Relaxed structures from a DFT study of Os on Si's site in Si (Fd-3m)

They can include metastable forms and reference structures, such as a clean host or a free molecule. Learned potentials proposed many of the starting structures, and made any amorphous part.

A periodic cell (OsSi255), relaxed in HSE06:
256
Lattice="-10.8781 10.8781 10.8781 10.8781 -10.8781 10.8781 10.8781 10.8781 -10.8781" pbc="T T T"
Si 9.518 9.519 -9.518
Si 10.877 8.158 -8.159
Si 8.158 10.878 -8.158
Si 9.517 6.798 -6.799
Si 6.798 9.518 -6.799
Si 10.877 5.438 -5.439
Si 8.157 8.158 -5.439
Si 5.439 10.878 -5.438
Si 9.517 4.079 -4.08
Si 14.957 4.081 -4.078
Si 6.798 6.797 -4.08
Si 12.237 6.798 -4.08
Si 4.079 9.518 -4.079
Si 9.517 9.518 -4.08
Si 6.8 12.238 -4.078
Si 4.08 14.957 -4.078
Si 10.877 2.719 -2.721
Si 16.316 2.72 -2.718
Si 8.158 5.439 -2.72
Si 13.596 5.441 -2.718
Si 5.438 8.158 -2.721
Si 10.877 8.158 -2.721
Si 2.719 10.878 -2.719
Si 8.16 10.877 -2.718
Si 5.439 13.597 -2.718
Si 2.721 16.319 -2.721
Si 4.078 1.359 -1.36
Si 9.517 1.36 -1.361
Si 14.957 1.36 -1.359
Si 1.358 4.08 -1.359
Si 6.798 4.079 -1.361
Si 12.237 4.079 -1.36
Si 4.079 6.798 -1.361
Si 9.518 6.799 -1.359
Si 1.359 9.519 -1.359
Si 6.798 9.518 -1.36
Si 12.236 9.517 -1.362
Si 4.079 12.238 -1.359
Si 1.359 14.959 -1.361
Si -0.001 0 0
Si 5.439 0 0
Si 10.877 0 -0.001
Si 16.318 0 -0.001
Si 2.719 2.72 0
Si 8.157 2.719 -0.001
Si 13.597 2.72 0
Si -0.001 5.44 0.001
Si 5.438 5.438 -0.001
Si 10.877 5.438 -0.001
Si 2.719 8.158 -0.001
Si 8.157 8.158 -0.001
Si 13.588 8.162 0.003
Si -0.001 10.879 0
Si 5.439 10.878 0
Si 10.881 10.869 0.003
Si 2.719 13.598 -0.001
Si 0 16.318 0
Si 4.079 -1.36 1.36
Si 9.518 -1.36 1.36
Si 14.958 -1.36 1.36
Si 1.359 1.36 1.36
Si 6.798 1.359 1.36
Si 12.237 1.36 1.36
Si 17.676 1.36 1.36
Si -1.361 4.081 1.36
Si 4.079 4.079 1.36
Si 9.517 4.079 1.359
Si 14.956 4.08 1.361
Si 1.359 6.799 1.36
Si 6.798 6.798 1.359
Si 12.236 6.796 1.359
Si -1.36 9.519 1.361
Si 4.079 9.518 1.359
Si 9.515 9.517 1.359
Si 1.359 12.238 1.36
Si 6.799 12.237 1.361
Si -1.36 14.958 1.359
Si 4.079 14.957 1.36
Si 1.36 17.677 1.36
Si 5.439 -2.72 2.72
Si 10.878 -2.72 2.72
Si 16.317 -2.72 2.72
Si 2.719 0 2.72
Si 8.158 0 2.72
Si 13.597 0 2.72
Si -0.001 2.72 2.72
Si 5.439 2.72 2.719
Si 10.878 2.72 2.72
Si 16.317 2.72 2.72
Si -2.722 5.441 2.721
Si 2.719 5.439 2.72
Si 8.16 5.441 2.718
Si 13.597 5.44 2.72
Si -0.001 8.159 2.72
Si 5.439 8.159 2.72
Si 10.881 8.162 2.71
Si -2.721 10.878 2.72
Si 2.719 10.878 2.72
Si 8.159 10.878 2.72
Si -0.001 13.598 2.72
Si 5.439 13.598 2.72
Si 2.719 16.317 2.72
Si 4.079 -4.079 4.08
Si 9.517 -4.079 4.08
Si 14.956 -4.079 4.079
Si 1.359 -1.36 4.08
Si 6.798 -1.359 4.08
Si 12.237 -1.36 4.08
Si -1.36 1.36 4.08
Si 4.079 1.36 4.08
Si 9.518 1.36 4.079
Si 14.957 1.36 4.08
Si -4.079 4.079 4.08
Si 1.36 4.079 4.08
Si 6.8 4.081 4.079
Si 12.238 4.08 4.079
Si -1.36 6.798 4.08
Si 4.079 6.799 4.079
Si 9.521 6.801 4.079
Si -4.077 9.517 4.081
Si 1.359 9.518 4.08
Si 6.799 9.519 4.079
Si -1.36 12.237 4.079
Si 4.079 12.238 4.08
Si 1.359 14.957 4.079
Si 5.438 -5.438 5.44
Si 10.877 -5.437 5.44
Si 2.719 -2.72 5.44
Si 8.157 -2.719 5.44
Si 13.597 -2.72 5.439
Si 0 0 5.44
Si 5.439 0 5.439
Si 10.877 0 5.44
Si -2.719 2.719 5.44
Si 2.719 2.72 5.44
Si 8.159 2.72 5.439
Si 13.598 2.72 5.439
Si -5.439 5.438 5.44
Si 0 5.438 5.44
Si 5.439 5.44 5.439
Si 10.879 5.441 5.438
Si -2.719 8.158 5.44
Si 2.719 8.158 5.44
Si 8.16 8.16 5.438
Si -0.001 10.878 5.439
Si 5.439 10.879 5.439
Si -2.722 13.596 5.438
Si 2.719 13.598 5.44
Si 9.518 -6.799 6.799
Si 6.798 -4.078 6.801
Si 12.237 -4.079 6.8
Si 4.078 -1.359 6.799
Si 9.517 -1.36 6.8
Si 1.36 1.359 6.799
Si 6.799 1.361 6.798
Si 12.238 1.36 6.799
Si -1.359 4.079 6.8
Si 4.08 4.08 6.798
Si 9.519 4.081 6.798
Si -4.08 6.799 6.799
Si 1.359 6.798 6.8
Si 6.8 6.8 6.798
Si 12.238 6.802 6.796
Si -6.798 9.517 6.802
Si -1.36 9.518 6.8
Si 4.079 9.519 6.799
Si 9.521 9.518 6.796
Si -4.082 12.238 6.796
Si 1.359 12.238 6.799
Si 6.798 12.239 6.8
Si 10.877 -8.158 8.16
Si 8.158 -5.439 8.159
Si 13.596 -5.441 8.157
Si 5.437 -2.718 8.16
Si 10.877 -2.719 8.16
Si 2.719 0 8.16
Si 8.157 0.002 8.16
Si 0.001 2.718 8.16
Si 5.439 2.72 8.157
Si 10.878 2.72 8.158
Si -2.72 5.439 8.159
Si 2.721 5.438 8.16
Si 8.158 5.439 8.159
Si -5.439 8.158 8.16
Si 0 8.158 8.16
Si 5.439 8.159 8.158
Si 10.879 8.16 8.157
Si -8.159 10.878 8.158
Si -2.722 10.877 8.157
Si 2.719 10.878 8.159
Si 8.16 10.88 8.157
Si -5.441 13.596 8.157
Si 9.517 -9.517 9.519
Si 6.798 -6.797 9.519
Si 4.079 -4.077 9.521
Si 9.517 -4.078 9.519
Si 6.796 -1.36 9.521
Si -1.358 1.36 9.521
Si 4.08 1.361 9.516
Si 9.519 1.361 9.518
Si -4.078 4.079 9.519
Si 1.359 4.077 9.521
Si 6.798 4.079 9.519
Si -6.798 6.798 9.519
Si -1.359 6.797 9.519
Si 4.08 6.8 9.518
Si 9.519 6.8 9.517
Si -9.518 9.519 9.518
Si -4.079 9.518 9.519
Si 1.36 9.518 9.519
Si 6.8 9.518 9.517
Si 8.157 -8.158 10.879
Si 5.437 -5.437 10.88
Si 8.157 -2.718 10.88
Si 5.436 0.01 10.881
Si -2.718 2.718 10.88
Si 2.728 2.717 10.882
Si 8.16 2.72 10.878
Si -5.439 5.438 10.879
Si 0.001 5.438 10.88
Si 5.439 5.441 10.878
Si -8.159 8.159 10.878
Si -2.719 8.158 10.879
Si 2.719 8.158 10.878
Si 8.159 8.159 10.878
Si 6.796 -4.077 12.238
Si 6.801 1.361 12.237
Si -1.357 4.077 12.238
Si 4.08 4.082 12.237
Si -4.078 6.798 12.238
Si 1.36 6.799 12.239
Si 6.799 6.8 12.237
Si 4.058 -1.339 12.259
Si 1.381 1.339 12.26
Si 5.435 -2.716 13.607
Os 2.719 0 13.598
Si 0.003 2.716 13.607
Si 5.435 2.716 13.588
Si -2.718 5.438 13.599
Si 2.719 5.438 13.598
Si 8.157 5.438 13.596
Si 1.381 -1.338 14.936
Si 4.057 1.338 14.936
Si 4.08 -4.082 14.959
Si -1.363 1.361 14.959
Si -4.08 4.08 14.958
Si 1.358 4.082 14.959
Si 6.796 4.077 14.957
Si 2.728 -2.716 16.314
Si 0.003 0.009 16.314
Si 5.435 -0.009 16.314
Si -2.721 2.72 16.318
Si 2.71 2.716 16.314
Si 5.437 5.437 16.316
Si 1.358 1.361 17.68
Si 4.079 4.077 17.675

A periodic cell (OsSi255), relaxed in DD-r2SCAN (8.5% exact exchange):
256
Lattice="-10.8755 10.8755 10.8755 10.8755 -10.8755 10.8755 10.8755 10.8755 -10.8755" pbc="T T T"
Si 9.516 9.516 -9.516
Si 10.874 8.156 -8.157
Si 8.156 10.875 -8.156
Si 9.514 6.796 -6.797
Si 6.796 9.516 -6.797
Si 10.874 5.437 -5.438
Si 8.155 8.156 -5.438
Si 5.438 10.875 -5.437
Si 9.514 4.078 -4.079
Si 14.953 4.079 -4.077
Si 6.796 6.796 -4.079
Si 12.233 6.796 -4.079
Si 4.077 9.516 -4.078
Si 9.515 9.515 -4.079
Si 6.798 12.235 -4.077
Si 4.079 14.953 -4.077
Si 10.874 2.718 -2.72
Si 16.312 2.72 -2.717
Si 8.156 5.438 -2.719
Si 13.592 5.439 -2.717
Si 5.437 8.156 -2.72
Si 10.874 8.156 -2.72
Si 2.718 10.875 -2.719
Si 8.157 10.874 -2.717
Si 5.438 13.594 -2.718
Si 2.72 16.315 -2.72
Si 4.077 1.359 -1.359
Si 9.514 1.359 -1.36
Si 14.953 1.36 -1.359
Si 1.358 4.079 -1.359
Si 6.796 4.078 -1.361
Si 12.233 4.078 -1.36
Si 4.078 6.796 -1.36
Si 9.516 6.797 -1.359
Si 1.359 9.516 -1.359
Si 6.796 9.515 -1.36
Si 12.233 9.515 -1.362
Si 4.078 12.235 -1.359
Si 1.359 14.955 -1.36
Si -0.001 0 0
Si 5.437 0 0
Si 10.874 0 0
Si 16.313 0 0
Si 2.718 2.719 0
Si 8.155 2.718 0
Si 13.594 2.719 0
Si -0.001 5.439 0.001
Si 5.437 5.437 0
Si 10.874 5.436 0
Si 2.718 8.156 0
Si 8.155 8.156 0
Si 13.585 8.16 0.003
Si -0.001 10.876 0
Si 5.437 10.875 0
Si 10.878 10.867 0.003
Si 2.719 13.595 0
Si 0 16.314 0
Si 4.078 -1.36 1.359
Si 9.516 -1.36 1.36
Si 14.954 -1.36 1.359
Si 1.358 1.36 1.359
Si 6.796 1.359 1.36
Si 12.234 1.36 1.359
Si 17.672 1.36 1.36
Si -1.361 4.079 1.36
Si 4.077 4.078 1.36
Si 9.515 4.078 1.359
Si 14.953 4.079 1.36
Si 1.359 6.797 1.36
Si 6.796 6.796 1.359
Si 12.233 6.795 1.359
Si -1.36 9.517 1.36
Si 4.078 9.516 1.359
Si 9.513 9.515 1.359
Si 1.358 12.235 1.359
Si 6.797 12.234 1.36
Si -1.359 14.954 1.359
Si 4.078 14.953 1.36
Si 1.359 17.673 1.36
Si 5.438 -2.719 2.719
Si 10.875 -2.719 2.719
Si 16.313 -2.719 2.719
Si 2.718 0 2.719
Si 8.156 0 2.719
Si 13.594 0 2.719
Si -0.001 2.719 2.72
Si 5.438 2.719 2.719
Si 10.875 2.719 2.719
Si 16.313 2.719 2.719
Si -2.721 5.439 2.721
Si 2.718 5.438 2.719
Si 8.157 5.439 2.717
Si 13.594 5.439 2.719
Si -0.001 8.156 2.719
Si 5.437 8.156 2.719
Si 10.878 8.16 2.71
Si -2.72 10.875 2.719
Si 2.718 10.875 2.719
Si 8.157 10.875 2.719
Si -0.001 13.594 2.719
Si 5.437 13.594 2.719
Si 2.718 16.313 2.719
Si 4.077 -4.078 4.079
Si 9.515 -4.078 4.079
Si 14.953 -4.079 4.078
Si 1.358 -1.36 4.079
Si 6.796 -1.359 4.079
Si 12.234 -1.36 4.079
Si -1.36 1.359 4.079
Si 4.078 1.36 4.079
Si 9.516 1.36 4.078
Si 14.954 1.36 4.079
Si -4.078 4.078 4.079
Si 1.359 4.078 4.079
Si 6.798 4.079 4.079
Si 12.235 4.079 4.078
Si -1.359 6.796 4.079
Si 4.078 6.797 4.078
Si 9.518 6.8 4.078
Si -4.076 9.515 4.08
Si 1.358 9.516 4.079
Si 6.797 9.517 4.078
Si -1.36 12.234 4.078
Si 4.078 12.235 4.079
Si 1.359 14.954 4.078
Si 5.437 -5.437 5.439
Si 10.874 -5.436 5.439
Si 2.718 -2.719 5.438
Si 8.155 -2.718 5.439
Si 13.594 -2.719 5.438
Si -0.001 0 5.438
Si 5.437 0 5.438
Si 10.874 0 5.439
Si -2.718 2.718 5.439
Si 2.719 2.719 5.438
Si 8.157 2.72 5.437
Si 13.594 2.719 5.438
Si -5.438 5.436 5.439
Si 0 5.437 5.439
Si 5.438 5.439 5.437
Si 10.876 5.439 5.437
Si -2.718 8.156 5.439
Si 2.719 8.156 5.439
Si 8.158 8.158 5.437
Si -0.001 10.875 5.438
Si 5.437 10.876 5.438
Si -2.721 13.593 5.437
Si 2.718 13.595 5.439
Si 9.516 -6.797 6.797
Si 6.796 -4.078 6.799
Si 12.233 -4.078 6.798
Si 4.077 -1.359 6.798
Si 9.514 -1.359 6.799
Si 1.359 1.359 6.798
Si 6.797 1.36 6.797
Si 12.235 1.36 6.797
Si -1.359 4.078 6.799
Si 4.079 4.079 6.797
Si 9.516 4.08 6.797
Si -4.079 6.797 6.797
Si 1.359 6.796 6.799
Si 6.798 6.798 6.797
Si 12.234 6.8 6.795
Si -6.797 9.515 6.8
Si -1.359 9.515 6.798
Si 4.078 9.516 6.797
Si 9.518 9.516 6.795
Si -4.081 12.235 6.795
Si 1.359 12.235 6.797
Si 6.796 12.236 6.798
Si 10.874 -8.156 8.158
Si 8.156 -5.438 8.157
Si 13.592 -5.439 8.155
Si 5.436 -2.717 8.159
Si 10.874 -2.718 8.158
Si 2.718 0 8.158
Si 8.155 0.002 8.158
Si 0.001 2.717 8.159
Si 5.438 2.719 8.155
Si 10.875 2.72 8.156
Si -2.719 5.438 8.157
Si 2.72 5.436 8.158
Si 8.156 5.438 8.157
Si -5.438 8.156 8.158
Si 0 8.156 8.158
Si 5.438 8.157 8.156
Si 10.876 8.158 8.155
Si -8.157 10.875 8.156
Si -2.721 10.874 8.155
Si 2.718 10.875 8.157
Si 8.157 10.877 8.155
Si -5.44 13.593 8.155
Si 9.515 -9.515 9.517
Si 6.796 -6.796 9.517
Si 4.078 -4.076 9.519
Si 9.514 -4.078 9.517
Si 6.794 -1.359 9.519
Si -1.358 1.359 9.519
Si 4.079 1.36 9.514
Si 9.516 1.36 9.516
Si -4.077 4.078 9.517
Si 1.359 4.076 9.519
Si 6.796 4.078 9.517
Si -6.797 6.796 9.517
Si -1.359 6.796 9.517
Si 4.079 6.798 9.516
Si 9.516 6.798 9.515
Si -9.516 9.517 9.516
Si -4.078 9.515 9.517
Si 1.359 9.516 9.517
Si 6.798 9.516 9.515
Si 8.155 -8.156 10.876
Si 5.436 -5.436 10.877
Si 8.154 -2.717 10.877
Si 5.434 0.009 10.879
Si -2.718 2.717 10.877
Si 2.727 2.716 10.879
Si 8.157 2.719 10.875
Si -5.438 5.437 10.876
Si 0.001 5.436 10.877
Si 5.438 5.439 10.875
Si -8.157 8.156 10.875
Si -2.718 8.156 10.876
Si 2.719 8.156 10.876
Si 8.157 8.157 10.875
Si 6.794 -4.076 12.235
Si 6.799 1.36 12.234
Si -1.358 4.076 12.235
Si 4.079 4.081 12.234
Si -4.078 6.796 12.235
Si 1.359 6.797 12.236
Si 6.797 6.798 12.234
Si 4.056 -1.337 12.257
Si 1.381 1.337 12.257
Si 5.434 -2.716 13.604
Os 2.718 0 13.595
Si 0.003 2.716 13.604
Si 5.434 2.716 13.586
Si -2.718 5.436 13.596
Si 2.718 5.437 13.595
Si 8.155 5.436 13.593
Si 1.381 -1.337 14.932
Si 4.055 1.337 14.932
Si 4.079 -4.081 14.955
Si -1.363 1.36 14.955
Si -4.08 4.079 14.955
Si 1.358 4.081 14.955
Si 6.794 4.076 14.954
Si 2.727 -2.716 16.31
Si 0.003 0.009 16.31
Si 5.434 -0.009 16.31
Si -2.721 2.719 16.314
Si 2.709 2.716 16.31
Si 5.436 5.436 16.312
Si 1.358 1.36 17.675
Si 4.078 4.076 17.671

A periodic cell (OsSi255), relaxed in r2SCAN:
256
Lattice="-10.8885 10.8885 10.8885 10.8885 -10.8885 10.8885 10.8885 10.8885 -10.8885" pbc="T T T"
Si 9.527 9.528 -9.527
Si 10.887 8.166 -8.167
Si 8.166 10.888 -8.166
Si 9.526 6.804 -6.805
Si 6.804 9.527 -6.805
Si 10.887 5.443 -5.445
Si 8.165 8.166 -5.445
Si 5.444 10.888 -5.443
Si 9.525 4.083 -4.084
Si 14.971 4.084 -4.082
Si 6.804 6.804 -4.084
Si 12.248 6.805 -4.083
Si 4.082 9.527 -4.083
Si 9.526 9.526 -4.084
Si 6.806 12.25 -4.082
Si 4.084 14.971 -4.082
Si 10.887 2.722 -2.723
Si 16.332 2.723 -2.721
Si 8.166 5.444 -2.722
Si 13.608 5.445 -2.721
Si 5.443 8.166 -2.723
Si 10.888 8.166 -2.723
Si 2.722 10.888 -2.722
Si 8.167 10.887 -2.721
Si 5.444 13.61 -2.721
Si 2.723 16.334 -2.723
Si 4.082 1.36 -1.361
Si 9.526 1.361 -1.362
Si 14.971 1.361 -1.361
Si 1.36 4.084 -1.36
Si 6.804 4.083 -1.362
Si 12.248 4.083 -1.362
Si 4.083 6.804 -1.362
Si 9.527 6.806 -1.36
Si 1.36 9.528 -1.361
Si 6.804 9.526 -1.362
Si 12.248 9.526 -1.363
Si 4.083 12.249 -1.361
Si 1.36 14.973 -1.362
Si -0.001 0 0
Si 5.444 0 0
Si 10.887 0 0
Si 16.333 0 0
Si 2.721 2.722 0
Si 8.165 2.722 0
Si 13.61 2.722 0
Si -0.001 5.445 0.001
Si 5.443 5.443 0
Si 10.888 5.443 0
Si 2.721 8.166 0
Si 8.165 8.166 0
Si 13.602 8.17 0.003
Si -0.001 10.889 0
Si 5.444 10.888 0
Si 10.891 10.88 0.003
Si 2.722 13.611 0
Si 0 16.334 0
Si 4.083 -1.361 1.361
Si 9.527 -1.361 1.362
Si 14.971 -1.362 1.361
Si 1.36 1.361 1.361
Si 6.804 1.361 1.361
Si 12.249 1.362 1.361
Si 17.693 1.361 1.362
Si -1.363 4.084 1.361
Si 4.082 4.083 1.361
Si 9.526 4.083 1.36
Si 14.97 4.084 1.362
Si 1.36 6.806 1.362
Si 6.804 6.805 1.36
Si 12.248 6.803 1.36
Si -1.362 9.528 1.362
Si 4.083 9.527 1.361
Si 9.525 9.526 1.36
Si 1.36 12.25 1.361
Si 6.805 12.249 1.362
Si -1.361 14.972 1.36
Si 4.083 14.971 1.362
Si 1.361 17.694 1.361
Si 5.444 -2.723 2.723
Si 10.888 -2.722 2.723
Si 16.332 -2.722 2.722
Si 2.722 0 2.722
Si 8.166 0 2.722
Si 13.61 0 2.722
Si -0.001 2.723 2.723
Si 5.444 2.723 2.722
Si 10.888 2.722 2.722
Si 16.332 2.722 2.723
Si -2.724 5.445 2.724
Si 2.722 5.444 2.722
Si 8.167 5.445 2.721
Si 13.61 5.445 2.722
Si -0.001 8.166 2.723
Si 5.444 8.166 2.722
Si 10.891 8.17 2.714
Si -2.724 10.888 2.722
Si 2.722 10.888 2.722
Si 8.167 10.888 2.722
Si -0.001 13.611 2.722
Si 5.444 13.611 2.723
Si 2.722 16.333 2.722
Si 4.082 -4.083 4.084
Si 9.526 -4.083 4.084
Si 14.97 -4.084 4.083
Si 1.36 -1.361 4.084
Si 6.804 -1.361 4.084
Si 12.249 -1.362 4.084
Si -1.361 1.361 4.084
Si 4.083 1.361 4.084
Si 9.527 1.361 4.083
Si 14.971 1.362 4.084
Si -4.083 4.083 4.084
Si 1.361 4.083 4.084
Si 6.806 4.084 4.083
Si 12.25 4.084 4.083
Si -1.361 6.805 4.084
Si 4.083 6.806 4.083
Si 9.529 6.807 4.083
Si -4.081 9.526 4.084
Si 1.36 9.527 4.084
Si 6.805 9.528 4.083
Si -1.362 12.249 4.083
Si 4.083 12.25 4.084
Si 1.36 14.971 4.083
Si 5.443 -5.443 5.445
Si 10.888 -5.443 5.445
Si 2.721 -2.722 5.445
Si 8.165 -2.722 5.445
Si 13.61 -2.722 5.445
Si -0.001 0 5.445
Si 5.444 0 5.445
Si 10.887 0 5.445
Si -2.722 2.722 5.445
Si 2.722 2.722 5.445
Si 8.167 2.723 5.444
Si 13.61 2.722 5.445
Si -5.444 5.443 5.445
Si 0 5.443 5.445
Si 5.444 5.445 5.444
Si 10.889 5.446 5.443
Si -2.721 8.166 5.445
Si 2.722 8.166 5.445
Si 8.167 8.168 5.443
Si -0.001 10.888 5.445
Si 5.444 10.889 5.445
Si -2.724 13.609 5.443
Si 2.721 13.611 5.445
Si 9.527 -6.806 6.805
Si 6.804 -4.083 6.807
Si 12.248 -4.083 6.806
Si 4.082 -1.36 6.806
Si 9.526 -1.361 6.807
Si 1.361 1.36 6.806
Si 6.805 1.362 6.805
Si 12.249 1.361 6.805
Si -1.361 4.083 6.807
Si 4.084 4.084 6.805
Si 9.527 4.085 6.805
Si -4.084 6.806 6.805
Si 1.36 6.804 6.807
Si 6.806 6.806 6.805
Si 12.249 6.807 6.803
Si -6.805 9.526 6.808
Si -1.361 9.526 6.806
Si 4.083 9.528 6.805
Si 9.529 9.527 6.804
Si -4.086 12.249 6.804
Si 1.36 12.249 6.805
Si 6.804 12.25 6.806
Si 10.887 -8.166 8.168
Si 8.166 -5.444 8.167
Si 13.608 -5.445 8.165
Si 5.442 -2.721 8.168
Si 10.887 -2.722 8.168
Si 2.722 0 8.167
Si 8.165 0.002 8.168
Si 0.001 2.721 8.168
Si 5.444 2.722 8.165
Si 10.888 2.723 8.165
Si -2.723 5.444 8.167
Si 2.723 5.443 8.168
Si 8.166 5.444 8.167
Si -5.444 8.166 8.168
Si 0 8.166 8.168
Si 5.444 8.167 8.166
Si 10.889 8.168 8.165
Si -8.167 10.888 8.166
Si -2.724 10.887 8.165
Si 2.722 10.888 8.167
Si 8.167 10.89 8.165
Si -5.446 13.609 8.165
Si 9.526 -9.526 9.528
Si 6.804 -6.804 9.528
Si 4.083 -4.081 9.53
Si 9.525 -4.083 9.528
Si 6.803 -1.361 9.53
Si -1.36 1.361 9.53
Si 4.084 1.362 9.525
Si 9.527 1.362 9.527
Si -4.082 4.083 9.528
Si 1.36 4.081 9.53
Si 6.804 4.083 9.528
Si -6.805 6.805 9.528
Si -1.361 6.804 9.528
Si 4.084 6.806 9.527
Si 9.527 6.806 9.526
Si -9.527 9.528 9.527
Si -4.083 9.526 9.528
Si 1.361 9.527 9.528
Si 6.806 9.527 9.527
Si 8.165 -8.166 10.889
Si 5.442 -5.443 10.89
Si 8.164 -2.721 10.89
Si 5.44 0.008 10.892
Si -2.721 2.721 10.89
Si 2.73 2.719 10.892
Si 8.167 2.722 10.888
Si -5.444 5.443 10.889
Si 0.001 5.443 10.89
Si 5.444 5.445 10.888
Si -8.167 8.166 10.888
Si -2.722 8.166 10.889
Si 2.722 8.166 10.889
Si 8.167 8.167 10.888
Si 6.803 -4.081 12.25
Si 6.807 1.362 12.249
Si -1.36 4.081 12.25
Si 4.084 4.085 12.249
Si -4.083 6.804 12.25
Si 6.805 6.806 12.249
Si 4.06 -1.338 12.272
Si 1.383 1.338 12.273
Si 1.361 6.805 12.25
Si 5.44 -2.719 13.619
Os 2.722 0 13.611
Si 0.003 2.719 13.619
Si 5.44 2.719 13.602
Si -2.721 5.443 13.613
Si 2.722 5.443 13.611
Si 8.165 5.443 13.609
Si 1.383 -1.338 14.949
Si 4.06 1.338 14.949
Si 4.083 -4.085 14.973
Si -1.364 1.362 14.973
Si -4.084 4.084 14.973
Si 1.36 4.085 14.973
Si 6.803 4.081 14.972
Si 2.73 -2.719 16.33
Si 0.003 0.008 16.33
Si 5.44 -0.008 16.33
Si -2.724 2.722 16.333
Si 2.713 2.719 16.33
Si 5.442 5.443 16.332
Si 1.36 1.362 17.696
Si 4.083 4.081 17.692
